Relaxed structures from a DFT study of an adlayer of atomic Br on Sc/Si-terminated ScSi(010) (axes c < a < b)

They can include metastable forms and reference structures, such as a clean host or a free molecule. Learned potentials proposed many of the starting structures, and made any amorphous part.

A slab (BrSc32Si32), relaxed in rev-vdW-DF2 with the first 32 atoms held:
65
Lattice="10.8048 0 0 -0.896 10.7675 0 0 0 22.5" pbc="T T F"
Sc 0.619 0.673 6
Sc 6.022 0.673 6
Sc 3.096 3.365 6
Sc 8.499 3.365 6
Sc 0.171 6.057 6
Sc 5.574 6.057 6
Sc 2.648 8.749 6
Sc 8.051 8.749 6
Si 3.321 0.673 6.562
Si 8.723 0.673 6.562
Si 0.395 3.365 6.562
Si 5.798 3.365 6.562
Si 2.873 6.057 6.562
Si 8.275 6.057 6.562
Si -0.053 8.749 6.562
Si 5.35 8.749 6.562
Si 4.559 2.019 8.182
Si 9.961 2.019 8.182
Si 1.634 4.711 8.182
Si 7.036 4.711 8.182
Si 4.111 7.403 8.182
Si 9.514 7.403 8.182
Si 1.186 10.095 8.182
Si 6.588 10.095 8.182
Sc 1.858 2.019 8.744
Sc 7.26 2.019 8.744
Sc 4.335 4.711 8.744
Sc 9.738 4.711 8.744
Sc 1.41 7.403 8.744
Sc 6.812 7.403 8.744
Sc 3.887 10.095 8.744
Sc 9.289 10.095 8.744
Sc 4.562 2.016 10.949
Sc 9.965 2.016 10.94
Sc 1.626 4.718 10.926
Sc 4.114 7.4 10.94
Sc 9.517 7.4 10.937
Sc 6.603 10.081 10.925
Sc 7.029 4.696 10.954
Sc 1.2 10.103 10.954
Si 1.858 2.019 11.496
Si 7.267 2.013 11.496
Si 4.335 4.711 11.496
Si 9.726 4.705 11.505
Si 1.415 7.415 11.505
Si 6.814 7.384 11.505
Si 3.894 10.088 11.496
Si 9.308 10.094 11.505
Si 6.071 0.628 13.074
Si 3.054 3.404 13.074
Si 0.651 0.68 13.173
Si 8.473 3.352 13.173
Si 5.569 6.025 13.173
Si 0.163 6.064 13.157
Si 8.065 8.736 13.157
Si 2.659 8.775 13.173
Sc 8.738 0.658 13.577
Sc 0.387 3.374 13.577
Sc 8.268 6.043 13.59
Sc 2.863 6.065 13.577
Sc 5.366 8.735 13.577
Sc -0.04 8.756 13.59
Sc 3.406 0.76 13.727
Sc 5.718 3.273 13.727
Br 4.562 2.017 15.933

A slab (BrSc32Si32), relaxed in rev-vdW-DF2 with the first 32 atoms held:
65
Lattice="10.8048 0 0 -0.896 10.7675 0 0 0 22.5" pbc="T T F"
Sc 0.619 0.673 6
Sc 6.022 0.673 6
Sc 3.096 3.365 6
Sc 8.499 3.365 6
Sc 0.171 6.057 6
Sc 5.574 6.057 6
Sc 2.648 8.749 6
Sc 8.051 8.749 6
Si 3.321 0.673 6.562
Si 8.723 0.673 6.562
Si 0.395 3.365 6.562
Si 5.798 3.365 6.562
Si 2.873 6.057 6.562
Si 8.275 6.057 6.562
Si -0.053 8.749 6.562
Si 5.35 8.749 6.562
Si 4.559 2.019 8.182
Si 9.961 2.019 8.182
Si 1.634 4.711 8.182
Si 7.036 4.711 8.182
Si 4.111 7.403 8.182
Si 9.514 7.403 8.182
Si 1.186 10.095 8.182
Si 6.588 10.095 8.182
Sc 1.858 2.019 8.744
Sc 7.26 2.019 8.744
Sc 4.335 4.711 8.744
Sc 9.738 4.711 8.744
Sc 1.41 7.403 8.744
Sc 6.812 7.403 8.744
Sc 3.887 10.095 8.744
Sc 9.289 10.095 8.744
Sc 4.556 2.007 10.933
Sc 9.97 2.024 10.934
Sc 1.669 4.707 10.943
Sc 7.048 4.714 10.933
Sc 4.119 7.368 10.943
Sc 9.513 7.431 10.943
Sc 1.158 10.093 10.943
Sc 6.584 10.085 10.934
Si 1.861 2.017 11.518
Si 7.264 2.017 11.521
Si 4.368 4.682 11.534
Si 9.762 4.729 11.451
Si 1.414 7.4 11.492
Si 6.817 7.4 11.518
Si 3.873 10.07 11.452
Si 9.267 10.117 11.534
Si 5.971 0.613 13.059
Si 8.555 3.421 13.059
Si 0.18 6.06 13.147
Si 2.647 8.741 13.147
Si 0.586 0.684 13.189
Si 3.136 3.349 13.188
Si 5.593 6.019 13.189
Si 8.038 8.783 13.189
Sc 3.313 0.653 13.573
Sc 0.41 3.382 13.575
Sc 2.878 6.053 13.58
Sc 8.297 6.068 13.575
Sc -0.049 8.748 13.58
Sc 5.336 8.735 13.574
Sc 8.627 0.764 13.737
Sc 5.902 3.272 13.738
Br 7.267 2.017 15.915

A slab (BrSc32Si32), relaxed in rev-vdW-DF2 with the first 32 atoms held:
65
Lattice="10.8048 0 0 -0.896 10.7675 0 0 0 22.5" pbc="T T F"
Sc 0.619 0.673 6
Sc 6.022 0.673 6
Sc 3.096 3.365 6
Sc 8.499 3.365 6
Sc 0.171 6.057 6
Sc 5.574 6.057 6
Sc 2.648 8.749 6
Sc 8.051 8.749 6
Si 3.321 0.673 6.562
Si 8.723 0.673 6.562
Si 0.395 3.365 6.562
Si 5.798 3.365 6.562
Si 2.873 6.057 6.562
Si 8.275 6.057 6.562
Si -0.053 8.749 6.562
Si 5.35 8.749 6.562
Si 4.559 2.019 8.182
Si 9.961 2.019 8.182
Si 1.634 4.711 8.182
Si 7.036 4.711 8.182
Si 4.111 7.403 8.182
Si 9.514 7.403 8.182
Si 1.186 10.095 8.182
Si 6.588 10.095 8.182
Sc 1.858 2.019 8.744
Sc 7.26 2.019 8.744
Sc 4.335 4.711 8.744
Sc 9.738 4.711 8.744
Sc 1.41 7.403 8.744
Sc 6.812 7.403 8.744
Sc 3.887 10.095 8.744
Sc 9.289 10.095 8.744
Sc 4.558 2.017 10.942
Sc 9.96 2.018 10.934
Sc 1.635 4.713 10.934
Sc 7.038 4.712 10.942
Sc 4.109 7.401 10.934
Sc 9.515 7.405 10.941
Sc 1.185 10.092 10.941
Sc 6.589 10.096 10.934
Si 1.86 2.02 11.494
Si 7.257 2.022 11.514
Si 4.339 4.707 11.514
Si 9.735 4.709 11.494
Si 1.41 7.402 11.499
Si 6.81 7.4 11.494
Si 3.89 10.097 11.493
Si 9.289 10.096 11.501
Si 6.025 0.662 13.135
Si 3.085 3.367 13.134
Si 8.51 3.363 13.134
Si 5.571 6.067 13.136
Si 0.624 0.675 13.159
Si 0.167 6.056 13.159
Si 8.05 8.744 13.159
Si 2.649 8.754 13.159
Sc 3.332 0.684 13.6
Sc 8.724 0.672 13.588
Sc 0.395 3.366 13.574
Sc 8.264 6.045 13.6
Sc 2.871 6.059 13.587
Sc -0.053 8.749 13.581
Sc 5.349 8.748 13.574
Sc 5.798 3.363 13.753
Br 5.79 3.356 16.28

A slab (Br3Sc32Si32), relaxed in rev-vdW-DF2 with the first 32 atoms held:
67
Lattice="10.8048 0 0 -0.896 10.7675 0 0 0 22.5" pbc="T T F"
Sc 0.619 0.673 6
Sc 6.022 0.673 6
Sc 3.096 3.365 6
Sc 8.499 3.365 6
Sc 0.171 6.057 6
Sc 5.574 6.057 6
Sc 2.648 8.749 6
Sc 8.051 8.749 6
Si 3.321 0.673 6.562
Si 8.723 0.673 6.562
Si 0.395 3.365 6.562
Si 5.798 3.365 6.562
Si 2.873 6.057 6.562
Si 8.275 6.057 6.562
Si -0.053 8.749 6.562
Si 5.35 8.749 6.562
Si 4.559 2.019 8.182
Si 9.961 2.019 8.182
Si 1.634 4.711 8.182
Si 7.036 4.711 8.182
Si 4.111 7.403 8.182
Si 9.514 7.403 8.182
Si 1.186 10.095 8.182
Si 6.588 10.095 8.182
Sc 1.858 2.019 8.744
Sc 7.26 2.019 8.744
Sc 4.335 4.711 8.744
Sc 9.738 4.711 8.744
Sc 1.41 7.403 8.744
Sc 6.812 7.403 8.744
Sc 3.887 10.095 8.744
Sc 9.289 10.095 8.744
Sc 9.96 2.019 10.906
Sc 7.047 4.699 10.936
Sc 4.109 7.403 10.929
Sc 1.171 10.107 10.936
Sc 4.557 2.02 10.965
Sc 1.648 4.728 10.952
Sc 9.512 7.403 10.965
Sc 6.571 10.079 10.953
Si 1.867 2.042 11.508
Si 7.247 1.999 11.508
Si 4.33 4.694 11.494
Si 9.757 4.725 11.508
Si 1.391 7.399 11.494
Si 6.829 7.409 11.495
Si 3.889 10.114 11.495
Si 9.268 10.082 11.508
Si 5.586 6.046 12.991
Si 2.634 8.761 12.991
Si 0.57 0.718 13.063
Si 8.545 3.321 13.063
Si 5.992 0.663 13.196
Si 3.125 3.378 13.196
Si 0.18 6.088 13.196
Si 8.042 8.72 13.196
Sc 8.716 0.667 13.594
Sc 0.401 3.374 13.597
Sc 2.96 6.154 13.743
Sc 5.26 8.653 13.743
Sc 3.225 0.603 13.752
Sc 5.891 3.437 13.752
Sc 8.211 5.957 13.752
Sc 0.009 8.85 13.752
Br 7.065 4.683 15.904
Br 4.11 7.404 15.884
Br 1.154 10.124 15.904

A slab (Br3Sc32Si32), relaxed in rev-vdW-DF2 with the first 32 atoms held:
67
Lattice="10.8048 0 0 -0.896 10.7675 0 0 0 22.5" pbc="T T F"
Sc 0.619 0.673 6
Sc 6.022 0.673 6
Sc 3.096 3.365 6
Sc 8.499 3.365 6
Sc 0.171 6.057 6
Sc 5.574 6.057 6
Sc 2.648 8.749 6
Sc 8.051 8.749 6
Si 3.321 0.673 6.562
Si 8.723 0.673 6.562
Si 0.395 3.365 6.562
Si 5.798 3.365 6.562
Si 2.873 6.057 6.562
Si 8.275 6.057 6.562
Si -0.053 8.749 6.562
Si 5.35 8.749 6.562
Si 4.559 2.019 8.182
Si 9.961 2.019 8.182
Si 1.634 4.711 8.182
Si 7.036 4.711 8.182
Si 4.111 7.403 8.182
Si 9.514 7.403 8.182
Si 1.186 10.095 8.182
Si 6.588 10.095 8.182
Sc 1.858 2.019 8.744
Sc 7.26 2.019 8.744
Sc 4.335 4.711 8.744
Sc 9.738 4.711 8.744
Sc 1.41 7.403 8.744
Sc 6.812 7.403 8.744
Sc 3.887 10.095 8.744
Sc 9.289 10.095 8.744
Sc 4.559 2.019 10.947
Sc 9.962 2.018 10.948
Sc 1.623 4.721 10.948
Sc 7.026 4.699 10.924
Sc 4.112 7.402 10.948
Sc 9.514 7.402 10.938
Sc 1.197 10.106 10.924
Sc 6.601 10.083 10.948
Si 1.861 2.033 11.495
Si 7.258 2.004 11.495
Si 4.322 4.707 11.495
Si 9.735 4.714 11.513
Si 1.407 7.405 11.513
Si 6.816 7.4 11.513
Si 3.901 10.098 11.495
Si 9.292 10.091 11.513
Si 0.686 0.65 13.081
Si 6.091 0.609 13.092
Si 3.028 3.428 13.092
Si 8.432 3.387 13.08
Si 5.602 5.992 13.081
Si 2.621 8.813 13.08
Si 0.182 6.047 13.186
Si 8.041 8.758 13.187
Sc 8.268 6.048 13.598
Sc -0.045 8.757 13.598
Sc 3.408 0.768 13.745
Sc 5.71 3.27 13.745
Sc 8.817 0.744 13.752
Sc 0.301 3.294 13.752
Sc 2.936 6.157 13.752
Sc 5.287 8.649 13.752
Br 4.559 2.019 15.915
Br 9.961 2.02 15.922
Br 4.111 7.404 15.922

A slab (Br3Sc32Si32), relaxed in rev-vdW-DF2 with the first 32 atoms held:
67
Lattice="10.8048 0 0 -0.896 10.7675 0 0 0 22.5" pbc="T T F"
Sc 0.619 0.673 6
Sc 6.022 0.673 6
Sc 3.096 3.365 6
Sc 8.499 3.365 6
Sc 0.171 6.057 6
Sc 5.574 6.057 6
Sc 2.648 8.749 6
Sc 8.051 8.749 6
Si 3.321 0.673 6.562
Si 8.723 0.673 6.562
Si 0.395 3.365 6.562
Si 5.798 3.365 6.562
Si 2.873 6.057 6.562
Si 8.275 6.057 6.562
Si -0.053 8.749 6.562
Si 5.35 8.749 6.562
Si 4.559 2.019 8.182
Si 9.961 2.019 8.182
Si 1.634 4.711 8.182
Si 7.036 4.711 8.182
Si 4.111 7.403 8.182
Si 9.514 7.403 8.182
Si 1.186 10.095 8.182
Si 6.588 10.095 8.182
Sc 1.858 2.019 8.744
Sc 7.26 2.019 8.744
Sc 4.335 4.711 8.744
Sc 9.738 4.711 8.744
Sc 1.41 7.403 8.744
Sc 6.812 7.403 8.744
Sc 3.887 10.095 8.744
Sc 9.289 10.095 8.744
Sc 4.545 1.994 10.949
Sc 9.956 2.036 10.917
Sc 7.06 4.701 10.917
Sc 4.128 7.361 10.944
Sc 1.149 10.102 10.944
Sc 6.571 10.073 10.949
Sc 1.682 4.722 10.956
Sc 9.527 7.446 10.956
Si 3.874 10.073 11.435
Si 1.858 2.034 11.524
Si 7.248 1.999 11.539
Si 4.368 4.664 11.534
Si 9.777 4.747 11.466
Si 1.409 7.395 11.48
Si 6.834 7.398 11.524
Si 9.247 10.117 11.534
Si 8.552 3.418 13.05
Si 2.651 8.746 12.982
Si 5.932 0.57 13.084
Si 0.526 0.74 13.093
Si 5.653 5.966 13.093
Si 3.134 3.352 13.211
Si 0.217 6.101 13.175
Si 8.04 8.78 13.211
Sc 0.4 3.403 13.595
Sc 8.317 6.06 13.595
Sc 3.209 0.579 13.746
Sc 2.976 6.136 13.742
Sc 5.269 8.626 13.746
Sc 0.022 8.854 13.743
Sc 8.603 0.768 13.767
Sc 5.908 3.248 13.766
Br 7.257 2.013 15.9
Br 4.123 7.376 15.903
Br 1.163 10.1 15.903

A slab (Br3Sc32Si32), relaxed in rev-vdW-DF2 with the first 32 atoms held:
67
Lattice="10.8048 0 0 -0.896 10.7675 0 0 0 22.5" pbc="T T F"
Sc 0.619 0.673 6
Sc 6.022 0.673 6
Sc 3.096 3.365 6
Sc 8.499 3.365 6
Sc 0.171 6.057 6
Sc 5.574 6.057 6
Sc 2.648 8.749 6
Sc 8.051 8.749 6
Si 3.321 0.673 6.562
Si 8.723 0.673 6.562
Si 0.395 3.365 6.562
Si 5.798 3.365 6.562
Si 2.873 6.057 6.562
Si 8.275 6.057 6.562
Si -0.053 8.749 6.562
Si 5.35 8.749 6.562
Si 4.559 2.019 8.182
Si 9.961 2.019 8.182
Si 1.634 4.711 8.182
Si 7.036 4.711 8.182
Si 4.111 7.403 8.182
Si 9.514 7.403 8.182
Si 1.186 10.095 8.182
Si 6.588 10.095 8.182
Sc 1.858 2.019 8.744
Sc 7.26 2.019 8.744
Sc 4.335 4.711 8.744
Sc 9.738 4.711 8.744
Sc 1.41 7.403 8.744
Sc 6.812 7.403 8.744
Sc 3.887 10.095 8.744
Sc 9.289 10.095 8.744
Sc 9.972 2.012 10.939
Sc 1.608 4.706 10.941
Sc 4.098 7.416 10.924
Sc 1.21 10.095 10.936
Sc 6.609 10.098 10.94
Sc 4.572 2.035 10.963
Sc 7.012 4.708 10.951
Sc 9.499 7.388 10.953
Si 1.872 2.021 11.499
Si 7.265 2.009 11.463
Si 4.308 4.721 11.485
Si 9.725 4.711 11.502
Si 1.394 7.399 11.518
Si 6.806 7.407 11.514
Si 3.905 10.111 11.516
Si 9.304 10.081 11.508
Si 8.457 3.357 13.011
Si 0.702 0.629 13.076
Si 6.102 0.682 13.101
Si 3.059 3.405 13.1
Si 5.51 6.074 13.086
Si 0.127 6.026 13.185
Si 8.06 8.745 13.179
Si 2.656 8.774 13.167
Sc 2.841 6.07 13.595
Sc -0.041 8.736 13.61
Sc 5.355 8.759 13.6
Sc 8.836 0.744 13.743
Sc 0.303 3.269 13.747
Sc 3.423 0.751 13.762
Sc 8.172 5.976 13.758
Sc 5.78 3.384 13.885
Br 9.972 1.988 15.902
Br 7.109 4.851 15.936
Br 4.434 1.88 15.956

A slab (Br4Sc32Si32), relaxed in rev-vdW-DF2 with the first 32 atoms held:
68
Lattice="10.8048 0 0 -0.896 10.7675 0 0 0 22.5" pbc="T T F"
Sc 0.619 0.673 6
Sc 6.022 0.673 6
Sc 3.096 3.365 6
Sc 8.499 3.365 6
Sc 0.171 6.057 6
Sc 5.574 6.057 6
Sc 2.648 8.749 6
Sc 8.051 8.749 6
Si 3.321 0.673 6.562
Si 8.723 0.673 6.562
Si 0.395 3.365 6.562
Si 5.798 3.365 6.562
Si 2.873 6.057 6.562
Si 8.275 6.057 6.562
Si -0.053 8.749 6.562
Si 5.35 8.749 6.562
Si 4.559 2.019 8.182
Si 9.961 2.019 8.182
Si 1.634 4.711 8.182
Si 7.036 4.711 8.182
Si 4.111 7.403 8.182
Si 9.514 7.403 8.182
Si 1.186 10.095 8.182
Si 6.588 10.095 8.182
Sc 1.858 2.019 8.744
Sc 7.26 2.019 8.744
Sc 4.335 4.711 8.744
Sc 9.738 4.711 8.744
Sc 1.41 7.403 8.744
Sc 6.812 7.403 8.744
Sc 3.887 10.095 8.744
Sc 9.289 10.095 8.744
Sc 9.96 2.018 10.926
Sc 7.035 4.71 10.927
Sc 4.109 7.402 10.926
Sc 1.184 10.094 10.927
Sc 4.558 2.018 10.968
Sc 1.633 4.71 10.968
Sc 9.512 7.402 10.968
Sc 6.587 10.094 10.968
Si 1.876 2.039 11.502
Si 7.24 1.998 11.501
Si 4.315 4.69 11.501
Si 9.755 4.731 11.502
Si 1.39 7.382 11.501
Si 6.83 7.423 11.502
Si 3.905 10.115 11.502
Si 9.27 10.074 11.501
Si 0.618 0.673 12.984
Si 8.498 3.364 12.984
Si 5.573 6.056 12.984
Si 2.648 8.748 12.984
Si 6.022 0.674 13.204
Si 3.096 3.366 13.204
Si 0.171 6.058 13.204
Si 8.051 8.749 13.204
Sc 3.239 0.585 13.759
Sc 8.803 0.761 13.759
Sc 0.313 3.276 13.759
Sc 5.878 3.452 13.759
Sc 8.194 5.969 13.758
Sc 2.953 6.145 13.759
Sc 5.268 8.66 13.759
Sc 0.027 8.836 13.759
Br 9.962 2.017 15.881
Br 7.035 4.709 15.881
Br 4.109 7.403 15.881
Br 1.185 10.095 15.881

A slab (Br4Sc32Si32), relaxed in rev-vdW-DF2 with the first 32 atoms held:
68
Lattice="10.8048 0 0 -0.896 10.7675 0 0 0 22.5" pbc="T T F"
Sc 0.619 0.673 6
Sc 6.022 0.673 6
Sc 3.096 3.365 6
Sc 8.499 3.365 6
Sc 0.171 6.057 6
Sc 5.574 6.057 6
Sc 2.648 8.749 6
Sc 8.051 8.749 6
Si 3.321 0.673 6.562
Si 8.723 0.673 6.562
Si 0.395 3.365 6.562
Si 5.798 3.365 6.562
Si 2.873 6.057 6.562
Si 8.275 6.057 6.562
Si -0.053 8.749 6.562
Si 5.35 8.749 6.562
Si 4.559 2.019 8.182
Si 9.961 2.019 8.182
Si 1.634 4.711 8.182
Si 7.036 4.711 8.182
Si 4.111 7.403 8.182
Si 9.514 7.403 8.182
Si 1.186 10.095 8.182
Si 6.588 10.095 8.182
Sc 1.858 2.019 8.744
Sc 7.26 2.019 8.744
Sc 4.335 4.711 8.744
Sc 9.738 4.711 8.744
Sc 1.41 7.403 8.744
Sc 6.812 7.403 8.744
Sc 3.887 10.095 8.744
Sc 9.289 10.095 8.744
Sc 4.559 2.019 10.937
Sc 9.961 2.019 10.937
Sc 1.634 4.711 10.949
Sc 7.036 4.711 10.949
Sc 4.111 7.403 10.937
Sc 9.514 7.403 10.937
Sc 1.186 10.094 10.949
Sc 6.588 10.095 10.949
Si 1.858 2.019 11.505
Si 7.26 2.019 11.505
Si 4.335 4.711 11.505
Si 9.737 4.711 11.505
Si 1.41 7.403 11.505
Si 6.812 7.403 11.505
Si 3.887 10.094 11.505
Si 9.289 10.095 11.505
Si 0.563 0.725 13.089
Si 5.965 0.725 13.091
Si 3.153 3.313 13.09
Si 8.555 3.313 13.091
Si 0.115 6.109 13.091
Si 5.517 6.109 13.09
Si 2.705 8.697 13.091
Si 8.107 8.697 13.09
Sc 3.239 0.585 13.762
Sc 8.642 0.584 13.762
Sc 0.477 3.453 13.763
Sc 5.878 3.453 13.762
Sc 2.792 5.968 13.762
Sc 8.194 5.969 13.762
Sc 0.028 8.837 13.762
Sc 5.431 8.836 13.762
Br 1.634 4.711 15.92
Br 7.032 4.715 15.921
Br 1.18 10.1 15.921
Br 6.588 10.094 15.921

A slab (Br4Sc32Si32), relaxed in rev-vdW-DF2 with the first 32 atoms held:
68
Lattice="10.8048 0 0 -0.896 10.7675 0 0 0 22.5" pbc="T T F"
Sc 0.619 0.673 6
Sc 6.022 0.673 6
Sc 3.096 3.365 6
Sc 8.499 3.365 6
Sc 0.171 6.057 6
Sc 5.574 6.057 6
Sc 2.648 8.749 6
Sc 8.051 8.749 6
Si 3.321 0.673 6.562
Si 8.723 0.673 6.562
Si 0.395 3.365 6.562
Si 5.798 3.365 6.562
Si 2.873 6.057 6.562
Si 8.275 6.057 6.562
Si -0.053 8.749 6.562
Si 5.35 8.749 6.562
Si 4.559 2.019 8.182
Si 9.961 2.019 8.182
Si 1.634 4.711 8.182
Si 7.036 4.711 8.182
Si 4.111 7.403 8.182
Si 9.514 7.403 8.182
Si 1.186 10.095 8.182
Si 6.588 10.095 8.182
Sc 1.858 2.019 8.744
Sc 7.26 2.019 8.744
Sc 4.335 4.711 8.744
Sc 9.738 4.711 8.744
Sc 1.41 7.403 8.744
Sc 6.812 7.403 8.744
Sc 3.887 10.095 8.744
Sc 9.289 10.095 8.744
Sc 9.976 2.008 10.94
Sc 7.024 4.697 10.944
Sc 4.1 7.415 10.94
Sc 1.199 10.107 10.923
Sc 4.576 2.036 10.964
Sc 1.623 4.718 10.953
Sc 9.497 7.383 10.954
Sc 6.598 10.083 10.953
Si 1.877 2.035 11.507
Si 7.267 1.993 11.471
Si 4.31 4.714 11.471
Si 9.742 4.71 11.511
Si 1.392 7.401 11.517
Si 6.813 7.406 11.511
Si 3.903 10.114 11.507
Si 9.291 10.075 11.517
Si 8.472 3.343 13.009
Si 5.556 6.027 13.008
Si 0.693 0.638 13.073
Si 6.095 0.652 13.108
Si 3.071 3.435 13.108
Si 2.609 8.818 13.073
Si 0.158 6.034 13.194
Si 8.031 8.732 13.194
Sc -0.053 8.747 13.615
Sc 8.832 0.733 13.758
Sc 3.41 0.769 13.77
Sc 0.314 3.273 13.764
Sc 8.187 5.96 13.763
Sc 2.925 6.169 13.759
Sc 5.266 8.659 13.764
Sc 5.8 3.367 13.905
Br 9.977 1.982 15.902
Br 7.135 4.82 15.916
Br 4.076 7.414 15.902
Br 4.434 1.882 15.953

A slab (Br4Sc32Si32), relaxed in rev-vdW-DF2 with the first 32 atoms held:
68
Lattice="10.8048 0 0 -0.896 10.7675 0 0 0 22.5" pbc="T T F"
Sc 0.619 0.673 6
Sc 6.022 0.673 6
Sc 3.096 3.365 6
Sc 8.499 3.365 6
Sc 0.171 6.057 6
Sc 5.574 6.057 6
Sc 2.648 8.749 6
Sc 8.051 8.749 6
Si 3.321 0.673 6.562
Si 8.723 0.673 6.562
Si 0.395 3.365 6.562
Si 5.798 3.365 6.562
Si 2.873 6.057 6.562
Si 8.275 6.057 6.562
Si -0.053 8.749 6.562
Si 5.35 8.749 6.562
Si 4.559 2.019 8.182
Si 9.961 2.019 8.182
Si 1.634 4.711 8.182
Si 7.036 4.711 8.182
Si 4.111 7.403 8.182
Si 9.514 7.403 8.182
Si 1.186 10.095 8.182
Si 6.588 10.095 8.182
Sc 1.858 2.019 8.744
Sc 7.26 2.019 8.744
Sc 4.335 4.711 8.744
Sc 9.738 4.711 8.744
Sc 1.41 7.403 8.744
Sc 6.812 7.403 8.744
Sc 3.887 10.095 8.744
Sc 9.289 10.095 8.744
Sc 9.941 2.028 10.921
Sc 1.641 4.746 10.938
Sc 7.032 4.679 10.931
Sc 4.148 7.392 10.946
Sc 9.534 7.424 10.949
Sc 6.588 10.041 10.944
Sc 4.514 2.006 10.969
Sc 1.183 10.15 10.958
Si 1.429 7.438 11.447
Si 7.228 1.976 11.465
Si 1.821 2.07 11.509
Si 4.333 4.697 11.522
Si 9.741 4.727 11.548
Si 6.854 7.365 11.541
Si 3.897 10.09 11.454
Si 9.284 10.102 11.535
Si 2.653 8.792 12.999
Si 6.012 0.592 13.087
Si 0.582 0.772 13.11
Si 8.421 3.302 13.063
Si 3.019 3.411 13.126
Si 5.655 5.967 13.103
Si 0.253 6.163 13.081
Si 8.068 8.709 13.208
Sc 8.696 0.658 13.604
Sc 5.72 3.244 13.767
Sc 0.275 3.49 13.775
Sc 8.387 5.957 13.781
Sc 2.97 6.168 13.76
Sc 5.29 8.633 13.752
Sc 0.028 8.871 13.766
Sc 3.3 0.689 13.902
Br 9.736 4.723 15.893
Br 4.141 7.413 15.9
Br 1.064 10.008 15.934
Br 4.686 2.129 15.954

A slab (Br6Sc32Si32), relaxed in rev-vdW-DF2 with the first 32 atoms held:
70
Lattice="10.8048 0 0 -0.896 10.7675 0 0 0 22.5" pbc="T T F"
Sc 0.619 0.673 6
Sc 6.022 0.673 6
Sc 3.096 3.365 6
Sc 8.499 3.365 6
Sc 0.171 6.057 6
Sc 5.574 6.057 6
Sc 2.648 8.749 6
Sc 8.051 8.749 6
Si 3.321 0.673 6.562
Si 8.723 0.673 6.562
Si 0.395 3.365 6.562
Si 5.798 3.365 6.562
Si 2.873 6.057 6.562
Si 8.275 6.057 6.562
Si -0.053 8.749 6.562
Si 5.35 8.749 6.562
Si 4.559 2.019 8.182
Si 9.961 2.019 8.182
Si 1.634 4.711 8.182
Si 7.036 4.711 8.182
Si 4.111 7.403 8.182
Si 9.514 7.403 8.182
Si 1.186 10.095 8.182
Si 6.588 10.095 8.182
Sc 1.858 2.019 8.744
Sc 7.26 2.019 8.744
Sc 4.335 4.711 8.744
Sc 9.738 4.711 8.744
Sc 1.41 7.403 8.744
Sc 6.812 7.403 8.744
Sc 3.887 10.095 8.744
Sc 9.289 10.095 8.744
Sc 9.944 2.001 10.948
Sc 7.02 4.692 10.948
Sc 4.124 7.418 10.948
Sc 1.2 10.109 10.948
Sc 4.549 2.025 10.977
Sc 1.622 4.719 10.958
Sc 9.523 7.391 10.958
Sc 6.595 10.085 10.977
Si 1.853 2.04 11.495
Si 7.241 1.998 11.465
Si 4.311 4.711 11.494
Si 9.736 4.71 11.531
Si 1.409 7.402 11.529
Si 6.834 7.4 11.495
Si 3.904 10.113 11.465
Si 9.292 10.071 11.495
Si 0.619 0.672 13.024
Si 8.454 3.316 13.031
Si 5.573 6.056 13.023
Si 2.692 8.796 13.031
Si 6.021 0.672 13.066
Si 3.06 3.398 13.116
Si 8.087 8.714 13.116
Si 0.172 6.057 13.19
Sc 0.308 3.291 13.786
Sc 8.208 5.963 13.786
Sc 2.938 6.148 13.786
Sc 0.032 8.821 13.786
Sc 3.306 0.686 13.948
Sc 8.733 0.656 13.948
Sc 5.78 3.374 13.948
Sc 5.365 8.735 13.949
Br 10.114 2.169 15.925
Br 7.172 4.876 15.924
Br 3.974 7.235 15.926
Br 1.031 9.942 15.927
Br 4.535 2.038 15.967
Br 6.61 10.072 15.967

A slab (Br6Sc32Si32), relaxed in rev-vdW-DF2 with the first 32 atoms held:
70
Lattice="10.8048 0 0 -0.896 10.7675 0 0 0 22.5" pbc="T T F"
Sc 0.619 0.673 6
Sc 6.022 0.673 6
Sc 3.096 3.365 6
Sc 8.499 3.365 6
Sc 0.171 6.057 6
Sc 5.574 6.057 6
Sc 2.648 8.749 6
Sc 8.051 8.749 6
Si 3.321 0.673 6.562
Si 8.723 0.673 6.562
Si 0.395 3.365 6.562
Si 5.798 3.365 6.562
Si 2.873 6.057 6.562
Si 8.275 6.057 6.562
Si -0.053 8.749 6.562
Si 5.35 8.749 6.562
Si 4.559 2.019 8.182
Si 9.961 2.019 8.182
Si 1.634 4.711 8.182
Si 7.036 4.711 8.182
Si 4.111 7.403 8.182
Si 9.514 7.403 8.182
Si 1.186 10.095 8.182
Si 6.588 10.095 8.182
Sc 1.858 2.019 8.744
Sc 7.26 2.019 8.744
Sc 4.335 4.711 8.744
Sc 9.738 4.711 8.744
Sc 1.41 7.403 8.744
Sc 6.812 7.403 8.744
Sc 3.887 10.095 8.744
Sc 9.289 10.095 8.744
Sc 9.962 2.019 10.944
Sc 9.514 7.403 10.944
Sc 4.559 2.019 10.966
Sc 1.64 4.739 10.961
Sc 7.031 4.683 10.961
Sc 4.111 7.403 10.966
Sc 1.192 10.122 10.961
Sc 6.583 10.067 10.96
Si 1.852 2.042 11.5
Si 7.267 1.996 11.499
Si 4.335 4.711 11.463
Si 9.738 4.711 11.525
Si 1.404 7.426 11.5
Si 6.819 7.38 11.499
Si 3.887 10.095 11.463
Si 9.29 10.095 11.525
Si 5.994 0.651 13.047
Si 3.124 3.387 13.047
Si 5.546 6.035 13.047
Si 2.676 8.771 13.047
Si 0.596 0.737 13.103
Si 8.522 3.301 13.103
Si 0.148 6.121 13.103
Si 8.074 8.685 13.103
Sc 8.656 0.577 13.791
Sc 0.462 3.461 13.791
Sc 8.208 5.961 13.791
Sc 0.014 8.845 13.791
Sc 3.308 0.689 13.947
Sc 5.809 3.35 13.947
Sc 2.861 6.072 13.946
Sc 5.361 8.734 13.946
Br 4.559 2.019 15.948
Br 7.212 4.863 15.95
Br 4.112 7.403 15.947
Br 1.01 9.944 15.95
Br 6.764 10.247 15.95
Br 1.456 4.559 15.95
